Relaxed surfaces of ScInAl2O6 (P-3m1)

Miller indices refer to the conventional cell with roughly a = 3.2 Å, c = 11.7 Å. A slab's termination, or an adsorbate's site, needn't be the most stable one. Unless it was free, the lattice is the bulk crystal's, which may come from another functional.

A (10-10) slab (6 Al, 3 In, 18 O and 3 Sc atoms), relaxed in r2SCAN:
30
Lattice="3.2368 0 0 0 11.6885 0 0 0 22.3752" pbc="T T F"
O 0 7.098 7.367
O 0 10.516 7.415
Al 0 8.814 7.829
In 1.618 6.019 8.317
O 1.618 2.802 8.428
Sc 1.618 11.48 8.423
O 1.618 8.826 8.661
Al 0 2.823 9.098
O 0 4.887 9.131
O 0 0.839 9.23
O 1.618 6.951 10.336
O 1.618 10.647 10.34
Al 1.618 8.801 10.531
O 0 2.875 10.992
Sc 0 0 11.188
In 0 5.844 11.188
O 0 8.814 11.383
Al 1.618 2.887 11.844
O 1.618 1.041 12.036
O 1.618 4.737 12.039
O 0 10.85 13.145
O 0 6.802 13.245
Al 0 8.866 13.277
O 1.618 2.862 13.714
O 1.618 8.886 13.947
Sc 1.618 0.209 13.952
In 1.618 5.67 14.058
Al 0 2.874 14.546
O 0 1.173 14.96
O 0 4.591 15.008

A (10-10) slab with F added as an adsorbate (12 Al, 1 F, 6 In, 36 O and 6 Sc atoms, net moment 1 μB), relaxed in r2SCAN with the first 34 atoms held:
61
Lattice="6.4737 0 0 0 11.6885 0 0 0 22.3752" pbc="T T F"
O 0 7.098 6.117
O 3.237 7.098 6.117
O 0 10.516 6.165
O 3.237 10.516 6.165
Al 0 8.814 6.579
Al 3.237 8.814 6.579
In 1.618 6.019 7.067
In 4.855 6.019 7.067
O 1.618 2.802 7.178
O 4.855 2.802 7.178
Sc 1.618 11.48 7.173
Sc 4.855 11.48 7.173
O 1.618 8.826 7.411
O 4.855 8.826 7.411
Al 0 2.823 7.848
Al 3.237 2.823 7.848
O 0 4.887 7.881
O 3.237 4.887 7.881
O 0 0.839 7.98
O 3.237 0.839 7.98
O 1.618 6.951 9.086
O 4.855 6.951 9.086
O 1.618 10.647 9.09
O 4.855 10.647 9.09
Al 1.618 8.801 9.281
Al 4.855 8.801 9.281
O 0 2.875 9.742
O 3.237 2.875 9.742
Sc 0 0 9.938
Sc 3.237 0 9.938
In 0 5.844 9.938
In 3.237 5.844 9.938
O 0 8.814 10.133
O 3.237 8.814 10.133
Al 4.855 2.857 10.612
O 1.618 1.069 10.723
Al 1.619 2.888 10.696
O 1.618 4.746 10.834
O 4.856 4.789 10.763
O 4.856 0.956 10.852
O 0.155 10.766 11.885
O 3.084 10.767 11.883
O 3.241 6.898 12.042
O 6.468 6.897 12.043
Al 3.279 8.873 11.981
Al 6.431 8.872 11.982
O 4.856 2.956 12.388
O 1.625 2.752 12.609
Sc 1.619 0.481 12.699
O 1.618 8.82 12.687
O 4.855 9.118 12.72
In 1.618 5.61 12.831
In 4.855 5.601 12.814
Sc 4.855 11.596 12.752
Al 3.452 2.835 13.541
Al 6.255 2.835 13.545
O 3.329 1.052 13.655
O 6.384 1.055 13.655
O 0.02 4.637 13.739
O 3.217 4.639 13.738
F 4.851 2.896 14.798

A (10-10) slab with F added as an adsorbate (12 Al, 1 F, 6 In, 36 O and 6 Sc atoms, net moment 1 μB), relaxed in r2SCAN with the first 34 atoms held:
61
Lattice="6.4737 0 0 0 11.6885 0 0 0 22.3752" pbc="T T F"
O 0 7.098 6.117
O 3.237 7.098 6.117
O 0 10.516 6.165
O 3.237 10.516 6.165
Al 0 8.814 6.579
Al 3.237 8.814 6.579
In 1.618 6.019 7.067
In 4.855 6.019 7.067
O 1.618 2.802 7.178
O 4.855 2.802 7.178
Sc 1.618 11.48 7.173
Sc 4.855 11.48 7.173
O 1.618 8.826 7.411
O 4.855 8.826 7.411
Al 0 2.823 7.848
Al 3.237 2.823 7.848
O 0 4.887 7.881
O 3.237 4.887 7.881
O 0 0.839 7.98
O 3.237 0.839 7.98
O 1.618 6.951 9.086
O 4.855 6.951 9.086
O 1.618 10.647 9.09
O 4.855 10.647 9.09
Al 1.618 8.801 9.281
Al 4.855 8.801 9.281
O 0 2.875 9.742
O 3.237 2.875 9.742
Sc 0 0 9.938
Sc 3.237 0 9.938
In 0 5.844 9.938
In 3.237 5.844 9.938
O 0 8.814 10.133
O 3.237 8.814 10.133
Al 1.618 2.888 10.594
O 1.619 1.024 10.736
Al 4.855 2.891 10.71
O 4.855 1.04 10.782
O 1.618 4.756 10.782
O 4.855 4.753 10.833
O 0.029 10.803 11.926
O 3.206 10.803 11.926
O 0.037 6.874 11.98
O 3.199 6.875 11.98
Al 3.288 8.892 11.987
Al 6.422 8.893 11.987
O 1.618 2.818 12.403
O 4.855 2.78 12.608
Sc 1.619 0.331 12.695
O 4.855 8.814 12.723
O 1.618 8.864 12.654
Sc 4.855 0.433 12.762
In 1.618 5.655 12.802
In 4.855 5.723 12.81
Al 0.174 2.902 13.56
Al 3.06 2.902 13.56
O 0.017 1.127 13.736
O 3.218 1.126 13.735
O 3.263 4.688 13.709
O 6.447 4.688 13.708
F 1.618 2.972 14.79

A (10-10) slab (12 Al, 6 In, 36 O and 6 Sc atoms), relaxed in r2SCAN with the first 34 atoms held:
60
Lattice="6.4737 0 0 0 11.6885 0 0 0 22.3752" pbc="T T F"
O 0 7.098 6.117
O 3.237 7.098 6.117
O 0 10.516 6.165
O 3.237 10.516 6.165
Al 0 8.814 6.579
Al 3.237 8.814 6.579
In 1.618 6.019 7.067
In 4.855 6.019 7.067
O 1.618 2.802 7.178
O 4.855 2.802 7.178
Sc 1.618 11.48 7.173
Sc 4.855 11.48 7.173
O 1.618 8.826 7.411
O 4.855 8.826 7.411
Al 0 2.823 7.848
Al 3.237 2.823 7.848
O 0 4.887 7.881
O 3.237 4.887 7.881
O 0 0.839 7.98
O 3.237 0.839 7.98
O 1.618 6.951 9.086
O 4.855 6.951 9.086
O 1.618 10.647 9.09
O 4.855 10.647 9.09
Al 1.618 8.801 9.281
Al 4.855 8.801 9.281
O 0 2.875 9.742
O 3.237 2.875 9.742
Sc 0 0 9.938
Sc 3.237 0 9.938
In 0 5.844 9.938
In 3.237 5.844 9.938
O 0 8.814 10.133
O 3.237 8.814 10.133
Al 1.618 2.901 10.588
Al 4.855 2.862 10.6
O 1.618 1.065 10.713
O 4.855 4.73 10.724
O 1.618 4.749 10.842
O 4.855 1.004 10.86
O 0.124 10.825 11.886
O 3.113 10.825 11.886
O 3.326 6.816 12.002
O 6.385 6.816 12.002
Al 0.017 8.87 12.023
Al 3.22 8.87 12.023
O 1.618 2.755 12.469
O 4.855 2.99 12.456
Sc 1.618 0.393 12.67
O 1.618 8.684 12.715
O 4.855 9.151 12.69
Sc 4.855 11.586 12.731
In 4.855 5.529 12.783
In 1.618 5.812 12.829
Al 3.253 2.861 13.294
Al 6.457 2.861 13.294
O 3.31 1.151 13.679
O 6.4 1.151 13.679
O 0.057 4.585 13.751
O 3.18 4.585 13.751

A (10-10) slab (12 Al, 6 In, 36 O and 6 Sc atoms), relaxed in HSE06+D4 with the first 34 atoms held:
60
Lattice="6.4737 0 0 0 11.6885 0 0 0 22.3752" pbc="T T F"
O 0 7.098 6.117
O 3.237 7.098 6.117
O 0 10.516 6.165
O 3.237 10.516 6.165
Al 0 8.814 6.579
Al 3.237 8.814 6.579
In 1.618 6.019 7.067
In 4.855 6.019 7.067
O 1.618 2.802 7.178
O 4.855 2.802 7.178
Sc 1.618 11.48 7.173
Sc 4.855 11.48 7.173
O 1.618 8.826 7.411
O 4.855 8.826 7.411
Al 0 2.823 7.848
Al 3.237 2.823 7.848
O 0 4.887 7.881
O 3.237 4.887 7.881
O 0 0.839 7.98
O 3.237 0.839 7.98
O 1.618 6.951 9.086
O 4.855 6.951 9.086
O 1.618 10.647 9.09
O 4.855 10.647 9.09
Al 1.618 8.801 9.281
Al 4.855 8.801 9.281
O 0 2.875 9.742
O 3.237 2.875 9.742
Sc 0 0 9.938
Sc 3.237 0 9.938
In 0 5.844 9.938
In 3.237 5.844 9.938
O 0 8.814 10.133
O 3.237 8.814 10.133
Al 1.618 2.898 10.57
Al 4.855 2.86 10.581
O 1.618 1.062 10.694
O 4.855 4.731 10.705
O 4.855 1.001 10.84
O 1.618 4.749 10.819
O 0.121 10.832 11.871
O 3.116 10.832 11.871
O 3.321 6.807 11.985
O 6.39 6.807 11.985
Al 0.018 8.873 12.009
Al 3.219 8.873 12.009
O 1.618 2.754 12.44
O 4.855 2.989 12.425
Sc 1.618 0.394 12.639
In 4.855 5.525 12.745
O 1.618 8.687 12.695
O 4.855 9.154 12.668
Sc 4.855 11.595 12.699
In 1.618 5.798 12.789
Al 3.254 2.861 13.252
Al 6.457 2.861 13.252
O 3.309 1.154 13.632
O 6.402 1.154 13.632
O 0.054 4.583 13.698
O 3.183 4.583 13.698

A (10-10) slab with F added as an adsorbate (12 Al, 1 F, 6 In, 36 O and 6 Sc atoms, net moment 1 μB), relaxed in HSE06+D4 with the first 34 atoms held:
61
Lattice="6.4737 0 0 0 11.6885 0 0 0 22.3752" pbc="T T F"
O 0 7.098 6.117
O 3.237 7.098 6.117
O 0 10.516 6.165
O 3.237 10.516 6.165
Al 0 8.814 6.579
Al 3.237 8.814 6.579
In 1.618 6.019 7.067
In 4.855 6.019 7.067
O 1.618 2.802 7.178
O 4.855 2.802 7.178
Sc 1.618 11.48 7.173
Sc 4.855 11.48 7.173
O 1.618 8.826 7.411
O 4.855 8.826 7.411
Al 0 2.823 7.848
Al 3.237 2.823 7.848
O 0 4.887 7.881
O 3.237 4.887 7.881
O 0 0.839 7.98
O 3.237 0.839 7.98
O 1.618 6.951 9.086
O 4.855 6.951 9.086
O 1.618 10.647 9.09
O 4.855 10.647 9.09
Al 1.618 8.801 9.281
Al 4.855 8.801 9.281
O 0 2.875 9.742
O 3.237 2.875 9.742
Sc 0 0 9.938
Sc 3.237 0 9.938
In 0 5.844 9.938
In 3.237 5.844 9.938
O 0 8.814 10.133
O 3.237 8.814 10.133
Al 4.855 2.853 10.589
O 1.618 1.064 10.707
Al 1.619 2.885 10.675
O 4.855 4.797 10.746
O 4.855 0.953 10.833
O 1.618 4.748 10.812
O 0.154 10.766 11.874
O 3.084 10.766 11.873
O 0.003 6.906 12.031
O 3.233 6.907 12.03
Al 3.293 8.88 11.96
Al 6.418 8.879 11.961
O 4.854 2.959 12.352
O 1.622 2.756 12.576
Sc 1.619 0.488 12.67
O 1.618 8.83 12.678
O 4.855 9.126 12.703
Sc 4.855 11.612 12.72
In 1.618 5.594 12.794
In 4.855 5.605 12.776
Al 3.452 2.839 13.494
Al 6.252 2.84 13.497
O 3.328 1.062 13.609
O 6.384 1.065 13.609
O 0.015 4.638 13.684
O 3.222 4.64 13.684
F 4.852 2.9 14.754
